Relaxed structures: amorphous Al57Y22Hf21 oxide

A learned potential made each cell by melting and quenching, and DFT then relaxed it at 0 K.

A cell of the glass, with its volume free (Al22Hf8O61Y8), relaxed in r2SCAN+rVV10:
99
Lattice="10.5264 0 0 0 10.5264 0 0 0 10.5264" pbc="T T T"
O 10.07 4.712 0.179
O 4.832 5.763 0.198
O 7.437 4.573 0.337
O 0.823 10.332 0.305
O 5.017 10.328 0.258
Al 2.433 2.457 0.399
O 3.961 3.404 0.616
O 2.214 5.996 0.593
Hf 2.909 10.047 0.644
Al 8.755 8.287 0.755
Al 0.474 6.067 0.877
O 6.949 8.609 0.914
Y 5.533 1.81 1.098
Hf 6.687 6.252 1.149
O 9.463 0.954 1.309
O 4.062 8.337 1.27
Y 9.037 3.045 1.524
O 1.193 2.921 1.624
O 3.024 1.244 1.705
O 8.48 6.759 1.822
Al 5.582 9.247 1.807
Al 0.159 10.254 2.039
O 1.745 9.197 2.203
O 7.032 2.753 2.318
Y 3.721 4.824 2.345
O 9.515 8.932 2.315
O 0.22 6.067 2.639
O 5.363 0.252 2.709
O 5.532 5.968 2.832
Al 1.989 1.839 3.035
Al 9.581 7.362 3.24
O 0.593 0.818 3.383
O 3.009 6.557 3.435
Al 2.095 8.078 3.505
O 5.841 8.444 3.481
O 4.885 3.303 3.796
O 9.131 3.278 3.822
O 2.32 3.436 3.937
Al 4.622 7.232 3.997
Al 4.36 10.329 4.066
Y 0.492 4.575 4.219
O 3.161 1.065 4.303
Hf 6.863 2.976 4.259
O 0.568 7.905 4.403
O 3.459 8.836 4.363
O 8.318 7.167 4.529
Y 9.652 1.284 4.923
O 7.422 1.127 4.958
Y 7.373 9.093 5.06
Hf 3.647 2.72 5.349
O 5.349 10.258 5.518
O 6.882 4.599 5.553
O 9.453 9.726 5.575
O 9.738 5.329 5.706
Al 8.101 5.858 5.703
O 4.442 6.943 5.832
Al 0.35 8.795 5.908
O 1.726 5.582 6.037
O 5.646 2.443 6.139
O 0.524 2.079 6.232
Al 6.301 0.86 6.541
Al 3.338 5.825 6.641
O 1.738 9.684 6.597
O 4.063 4.252 6.684
Al 0.275 5.935 6.941
Y 4.16 8.972 6.893
Al 1.357 0.848 7.135
O 2.991 1.589 7.055
Al 5.962 3.981 7.133
O 6.614 8.534 7.061
O 7.94 6.297 7.389
O 0.167 7.678 7.357
O 7.673 0.795 7.645
O 5.141 0.227 7.945
O 7.577 3.62 8.053
Al 6.423 7.06 8.113
O 5.702 5.388 8.243
O 10.274 4.965 8.279
O 3.075 6.115 8.401
O 0.264 0.263 8.461
Al 4.023 1.452 8.451
O 5.026 2.873 8.694
Al 7.935 2.086 8.777
O 5.017 8.003 8.872
Hf 8.333 5.204 9.122
Hf 0.41 8.843 9.068
Hf 4.022 4.465 9.307
Y 6.678 9.823 9.332
Al 0.328 3.768 9.4
O 9.632 2.396 9.505
O 2.033 3.512 9.453
O 2.388 8.784 9.484
O 7.445 6.949 9.712
O 2.928 1.116 9.762
O 9.023 9.542 9.882
Al 9.915 0.653 10.125
Hf 3.552 7.249 10.146
O 7.182 1.407 10.186
O 10.328 7.486 10.515

A cell of the glass, with its volume free (Al21Hf8O61Y9), relaxed in r2SCAN+rVV10:
99
Lattice="10.5554 0 0 0 10.5554 0 0 0 10.5554" pbc="T T T"
O 1.611 6.353 0.006
Y 4.879 0.189 0.148
O 3.397 4.603 0.073
O 7.542 9.863 0.466
Y 9.686 7.002 0.63
Al 6.394 7.114 0.56
Hf 3.223 7.791 0.798
O 1 3.192 0.956
Al 4.868 4.889 1.017
O 8.769 1.942 1.097
O 3.441 1.542 1.279
O 1.393 8.697 1.52
Al 7.706 0.579 1.647
O 6.1 3.757 1.566
Hf 1.89 4.789 1.582
O 4.884 6.596 1.602
O 6.077 1.169 1.658
O 3.998 9.331 1.87
O 0.143 5.856 2.128
O 7.472 6.784 2.093
Y 1.924 0.255 2.162
O 3.805 4.404 2.546
O 2.52 6.729 2.491
Al 9.551 2.155 2.668
Hf 4.723 2.325 2.694
O 9.528 8.304 2.743
O 9.198 3.784 3.238
O 8.294 1.022 3.32
O 0.423 1.397 3.337
Hf 0.85 7.78 3.316
Al 5.066 9.417 3.27
O 6.864 9.423 3.255
Y 7.136 4.628 3.384
Al 7.927 7.987 3.372
Al 10.354 5.002 3.626
O 4.588 0.439 3.727
O 1.42 4.35 3.682
Hf 3.745 6.055 3.972
O 5.825 3.079 4.224
O 3.253 2.219 4.291
O 1.48 9.469 4.272
O 4.532 8.17 4.436
Al 7.59 0.047 4.571
O 10.198 6.424 4.608
O 5.651 5.951 4.696
Al 2.309 3.488 4.932
O 2.171 7.047 4.987
O 7.432 7.869 5.228
Al 4.342 1.142 5.371
O 7.743 4.475 5.441
O 3.467 4.716 5.422
O 9.038 9.908 5.407
Y 0.491 0.695 5.465
O 6.235 0.401 5.61
Al 5.82 7.365 5.842
Hf 2.923 8.814 5.837
O 2.969 0.191 6.066
O 1.207 2.862 6.142
Y 5.607 4.16 6.148
O 9.085 1.944 6.527
Al 8.463 8.651 6.512
Al 8.638 3.617 6.602
Y 0.617 6.504 6.597
O 4.712 2.174 6.837
O 4.574 8.153 6.936
O 9.889 4.683 7.24
O 9.272 7.311 7.34
O 6.351 6.34 7.403
O 1.63 8.42 7.354
O 0.192 0.199 7.738
Y 6.46 0.826 7.731
Al 0.95 3.57 7.745
O 7.7 9.428 7.889
O 7.465 3.899 7.985
O 1.687 5.149 7.962
O 4.422 4.441 8.11
Al 9.55 1.413 8.163
Hf 8.283 5.812 8.371
Al 4.134 2.747 8.461
O 4.927 10.23 8.571
Al 5.244 5.819 8.682
Al 4.384 8.575 8.732
O 2.411 2.65 8.809
O 10.502 2.677 8.922
O 8.12 1.273 9.092
O 3.836 6.814 9.073
Hf 1.031 9.582 9.11
Al 2.636 5.547 9.321
O 5.448 2.158 9.49
Al 8.172 9.142 9.571
O 2.912 9.091 9.745
O 9.937 8.783 9.791
O 7.764 7.408 9.881
Al 1.24 2.218 10.098
O 8.961 5.132 10.07
Y 7.49 3.13 10.24
O 6.066 5.49 10.192
O 5.279 8.323 10.342
O 1.143 0.523 10.472

A cell of the glass, with its volume free (Al22Hf8O61Y8), relaxed in r2SCAN+rVV10:
99
Lattice="10.8441 0 0 0 10.8441 0 0 0 10.8441" pbc="T T T"
O 4.699 1.84 0.041
Al 8.157 3.969 0.113
O 4.757 9.396 0.239
Y 1.094 1.985 0.294
Al 6.577 9.528 0.354
O 10.485 9.48 0.392
Al 6.352 6.596 0.568
O 6.769 0.308 1.017
O 7.49 5.327 1.016
O 4.568 6.53 1.048
O 10.816 3.692 1.103
Hf 3.59 4.321 1.13
O 2.092 8.298 1.135
Al 8.237 1.276 1.171
O 7.103 8.097 1.175
Al 3.889 8.156 1.292
O 7.955 2.921 1.576
O 10.629 6.406 1.731
O 2.738 2.576 1.943
O 0.774 0.674 2.038
Al 10.427 10.285 1.975
Y 5.221 1.539 2.165
O 5.218 3.757 2.18
O 2.177 5.355 2.186
Al 0.869 7.69 2.299
O 8.952 0.232 2.387
Y 8.532 7.232 2.832
O 10.396 8.79 2.845
Hf 0.042 4.41 2.944
Hf 7.079 4.32 2.98
O 6.521 6.259 3.108
O 4.202 8.356 3.062
O 3.786 0.354 3.167
O 9.016 4.85 3.341
Hf 1.937 1.266 3.549
O 6.97 1.475 3.767
Al 8.018 0.009 3.871
Al 2.353 5.982 3.87
Al 5.138 6.993 3.855
O 1.648 7.565 3.856
O 0.531 2.69 3.985
O 7.142 9.372 3.96
Al 3.406 9.684 4.039
O 1.695 10.182 4.145
O 3.977 5.763 4.388
O 1.095 5.086 4.616
O 9.351 7.185 4.804
O 6.521 3.998 4.86
Y 10.826 8.832 5.073
O 9.308 10.717 5.082
Al 6.67 2.247 5.347
O 5.787 7.571 5.328
Al 6.193 9.337 5.459
O 4.424 9.871 5.469
O 4.954 2.307 5.787
O 2.508 1.27 5.907
Y 0.747 3.55 6.129
O 6.549 0.228 6.205
Y 4.569 4.46 6.158
Al 9.143 0.985 6.424
O 8.099 2.385 6.384
Al 9.319 6.387 6.365
O 10.734 1.563 6.747
O 1.352 9.297 6.71
Hf 4.501 0.654 6.771
O 9.975 4.791 6.784
O 7.695 6.08 7.006
Al 6.298 7.13 6.963
O 10.231 7.639 7.182
O 6.762 8.792 7.157
O 2.573 4.123 7.261
Hf 1.428 0.4 7.383
O 4.814 6.314 7.476
O 8.714 0.103 7.888
Y 8.158 4.064 7.891
O 5.881 4.041 8.006
Al 0.666 8.354 8.031
Al 7.062 10.274 7.985
O 3.2 10.576 8.114
O 4.079 2.165 8.537
O 5.644 0.216 8.601
Al 2.643 3.211 8.75
O 1.451 1.897 8.89
Al 5.321 5.504 8.935
O 0.358 9.948 8.878
Al 5.466 2.894 9.501
O 1.16 7.615 9.555
O 6.372 6.613 9.679
O 7.594 9.64 9.736
Hf 9.426 10.419 9.706
O 7.215 2.973 9.843
O 9.355 4.608 9.807
Hf 4.027 0.216 9.89
O 4.634 4.411 10.149
O 2.124 4.014 10.315
Al 1.283 9.156 10.542
Y 0.322 5.461 10.588
O 2.236 10.656 10.674
O 9.522 1.204 10.77

A cell of the glass, with its volume free (Al22Hf8O61Y8), relaxed in r2SCAN+rVV10:
99
Lattice="10.5002 0 0 0 10.5002 0 0 0 10.5002" pbc="T T T"
O 10.319 1.637 0.105
Al 6.933 0.3 0.213
O 3.77 3.856 0.309
Al 6.288 6.243 0.29
Al 3.873 10.407 0.297
O 7.523 2.031 0.354
O 0.98 4.632 0.454
Y 9.475 8.286 0.559
Al 2.93 7.295 0.745
Al 4.601 2.36 0.765
O 5.548 9.872 0.835
O 1.135 7.587 0.937
Hf 1.726 2.874 0.994
O 4.867 7.026 1.007
O 8.214 10.11 1.204
Al 7.386 3.687 1.251
O 3.396 8.945 1.275
O 3.419 1.229 1.448
O 9.462 6.344 1.539
O 6.559 5.226 1.668
Al 0.812 5.966 1.683
Al 10.01 0.857 1.759
O 0.097 9.751 1.887
O 5.78 2.859 1.993
Al 5.209 8.529 2.017
O 2.628 6.241 2.174
Y 4.398 4.994 2.338
O 0.919 1.786 2.538
O 8.718 3.81 2.52
O 2.857 3.418 2.622
O 6.903 8.35 2.706
Y 1.8 9.016 2.756
Al 9.057 5.51 2.989
Al 7.726 10.08 2.962
O 8.79 1.112 3.052
O 0.33 5.549 3.44
O 6.186 0.377 3.471
Al 2.563 1.922 3.607
Al 5.958 2.112 3.606
O 4.382 8.289 3.612
Al 8.744 2.632 3.835
O 2.629 0.16 4.283
Al 7.523 7.8 4.3
O 4.405 2.206 4.399
O 4.855 5.243 4.387
O 8.192 6.178 4.356
O 8.464 9.322 4.446
O 7.163 2.958 4.528
O 0.922 8.285 4.656
O 2.06 2.859 5.098
Y 4.825 10.177 5.149
Hf 0.955 6.328 5.232
Hf 4.416 7.06 5.244
O 9.607 2.798 5.341
O 0.258 0.456 5.368
O 6.242 8.027 5.508
Hf 3.929 3.822 5.648
O 2.79 5.65 5.622
Al 1.6 9.697 5.564
Al 0.655 2.132 5.828
O 3.215 8.657 5.852
Hf 8.924 10.477 6.181
O 6.943 0.349 6.299
Y 8.144 4.272 6.292
O 10.259 5.281 6.3
O 5.586 4.329 6.642
O 4.186 2.049 7.127
O 8.968 8.732 7.109
O 1.234 7.192 7.309
O 1.23 9.673 7.331
O 1.319 2.022 7.448
O 4.836 6.985 7.368
O 4.951 9.788 7.517
O 7.502 5.99 7.651
Al 5.809 5.579 7.764
Y 6.802 8.468 7.788
Hf 5.885 1.124 7.944
O 9.519 1.056 7.935
O 7.252 2.632 7.902
Al 10.445 8.249 8.022
Y 3.113 8.423 8.041
Al 2.844 2.501 8.147
O 2.983 4.265 8.094
O 9.475 4.175 8.373
Y 0.844 5.296 8.367
Hf 0.87 0.526 8.948
O 7.123 10.351 9.034
O 9.893 6.812 9.076
Hf 8.722 2.537 9.239
Al 8.479 5.755 9.172
O 5.447 5.336 9.448
O 10.405 9.344 9.423
Al 3.729 5.026 9.509
O 2.74 10.049 9.48
O 2.905 6.571 9.612
O 2.22 2.055 9.706
O 5.04 1.356 9.888
O 7.447 7.212 9.925
O 7.992 4.402 10.231

A cell of the glass, with its volume free (Al21Hf8O61Y9), relaxed in r2SCAN+rVV10:
99
Lattice="10.6828 0 0 0 10.6828 0 0 0 10.6828" pbc="T T T"
Al 8.653 2.521 0.022
O 5.97 9.708 0.084
Hf 2.381 7.798 0.289
O 0.57 9.005 0.333
Hf 0.382 5.054 0.429
O 9.611 6.576 0.598
O 6.609 6.914 0.588
O 7.056 2.42 0.711
Y 1.03 0.594 0.937
Al 5.402 8.216 0.896
O 9.394 3.68 1.125
Y 5.479 0.825 1.165
Al 5.504 5.511 1.211
O 4.303 3.968 1.345
O 3.221 9.422 1.34
O 1.318 6.739 1.747
O 4.303 6.81 1.72
O 2.965 1.424 1.832
Hf 10.306 8.032 1.9
O 8.621 8.942 2.013
O 0.926 4.213 2.226
Al 10.249 3.183 2.594
O 6.573 5.202 2.639
O 7.147 0.759 2.693
O 10.488 1.491 2.697
Al 3.544 3 2.664
O 5.762 8.693 2.653
Y 7.261 3.022 2.882
O 1.042 9.952 2.892
Al 2.878 10.282 2.893
O 5.12 2.316 3.247
Al 4.317 7.588 3.304
Hf 7.469 9.705 3.433
Hf 1.303 5.625 3.644
O 10.22 6.848 3.631
O 9.173 3.767 3.81
O 2.944 4.169 3.873
Al 0.05 0.319 4.029
O 3.553 9.034 4.013
Al 6.871 6.243 4.051
O 2.827 6.787 4.108
O 3.247 0.816 4.195
O 9.272 10.125 4.519
O 5.248 6.677 4.588
O 7.584 7.808 4.679
Hf 5.048 1.437 5.081
O 6.106 10.378 5.095
O 0.804 1.53 5.242
O 0.573 4.463 5.17
O 7.464 5.03 5.192
Al 2.379 8.273 5.199
Al 9.355 4.747 5.306
O 7.026 2.234 5.378
Y 9.73 8.138 5.482
O 1.371 9.723 5.486
Al 2.246 0.531 5.612
Y 3.725 5.274 5.703
O 1.073 7.152 5.751
O 4.839 3.427 5.875
Al 6.537 3.801 6.035
Y 5.721 8.482 5.969
Al 0.459 2.977 6.187
O 3.612 7.995 6.457
O 3.645 0.876 6.632
O 9.467 3.477 6.596
O 9.504 5.99 6.643
Y 8.18 1.716 7.343
O 5.278 5.919 7.519
O 2.497 5.684 7.591
O 10.21 8.465 7.584
O 1.343 2.99 7.709
O 7.039 3.785 7.695
Hf 0.709 6.873 7.698
O 10.138 1.025 7.757
Al 9.151 4.704 8.082
O 5.657 8.604 8.108
Hf 3.94 7.288 8.307
O 7.613 0.042 8.478
Y 3.173 1.56 8.617
Al 6.401 5.132 8.633
O 0.044 5.284 8.833
Al 1.927 4.424 8.871
O 2.025 7.97 8.893
O 3.506 3.671 9.019
O 8 5.76 9.048
Al 0.153 2.079 9.076
O 9.133 3.121 9.084
Y 9.864 9.945 9.11
Al 6.775 9.409 9.233
O 1.42 0.714 9.458
O 8.229 8.502 9.67
O 4.761 1.741 10.061
O 1.003 3.322 10.178
O 5.693 4.801 10.185
O 4.264 7.77 10.183
O 2.094 5.731 10.265
Al 4.577 3.463 10.36
Al 8.116 6.934 10.384
O 9.805 1.166 10.52

A cell of the glass, with its volume free (Al22Hf8O61Y8), relaxed in r2SCAN+rVV10:
99
Lattice="10.6633 0 0 0 10.6633 0 0 0 10.6633" pbc="T T T"
O 6.126 0.422 0.145
Al 6.042 2.748 0.052
Al 2.043 0.162 0.319
O 4.402 2.257 0.441
Hf 9.802 5.959 0.432
Al 8.089 8.461 0.444
O 0.675 9.812 0.394
O 6.14 4.427 0.556
O 1.066 6.831 0.591
Y 2.273 2.981 0.743
O 3.19 4.952 0.9
Al 4.475 0.557 1.019
O 10.128 1.553 1.249
O 8.31 10.026 1.197
O 7.264 2.19 1.404
O 7.948 6.939 1.385
O 9.254 4.297 1.458
O 2.652 0.977 1.816
Al 7.049 0.473 1.941
Al 10.119 2.95 2.257
Al 1.16 7.24 2.267
Y 7.177 4.297 2.44
Y 10.343 10.219 2.37
O 5.376 0.063 2.515
O 10.16 6.653 2.54
Al 3.485 5.217 2.642
O 1.121 3.313 2.723
O 5.067 5.98 2.716
O 1.451 8.853 2.772
Al 8.446 7.225 3.139
O 2.093 6.143 3.229
O 8.052 0.422 3.53
O 3.553 3.681 3.534
O 6.871 8.138 3.572
Al 5.33 7.267 3.834
O 0.332 0.986 3.912
O 9.331 3.201 3.864
O 9.249 8.666 3.907
Hf 2.356 1.824 3.989
O 8.088 5.728 3.981
Y 0.105 5.108 4.211
O 4.09 8.441 4.225
Al 4.744 10.578 4.231
Al 2.354 8.952 4.284
O 2.918 10.586 4.389
O 4.527 1.651 4.541
O 6.402 3.846 4.502
Al 7.668 9.548 4.495
Al 4.784 3.328 4.8
Hf 9.257 1.49 4.894
O 6.104 10.014 5.236
Al 7.048 5.275 5.337
O 5.573 6.353 5.431
O 1.101 8.568 5.459
O 1.594 4.915 5.738
O 10.082 6.573 5.686
Al 9.91 8.422 5.664
O 8.878 10.055 5.856
O 2.272 2.171 6.002
O 4.268 4.141 6.315
O 7.842 7.658 6.351
O 10.45 1.246 6.513
O 8.061 1.859 6.606
Y 5.822 8.346 6.636
Al 2.522 3.851 6.765
O 7.919 4.698 6.81
Y 1.433 6.828 6.84
Al 4.485 5.811 7.099
O 3.742 7.562 7.118
Al 8.961 0.392 7.369
O 10.073 8.248 7.546
Hf 8.837 6.434 7.607
Hf 1.317 1.218 7.783
Al 7.885 3.169 7.792
O 5.901 6.225 8.05
O 1.489 3.221 8.073
O 2.985 5.281 8.107
O 10.641 5.617 8.101
O 5.155 9.708 8.243
O 2.023 10.022 8.221
O 10.248 0.281 8.717
O 9.415 3.016 8.737
O 7.835 10.64 8.67
Al 0.147 4.036 8.783
Hf 3.508 8.788 8.905
O 1.718 7.656 8.961
O 6.91 2.684 9.184
Hf 0.227 9.05 9.217
Al 6.392 10.066 9.413
O 8.404 5.854 9.545
O 1.755 1.482 9.869
Hf 2.436 5.985 10.011
O 4.03 7.189 10.086
O 6.724 8.463 10.066
Y 8.751 1.455 10.222
Y 6.147 6.284 10.167
O 9.576 8.018 10.329
O 0.708 4.496 10.383
O 3.579 10.024 10.634
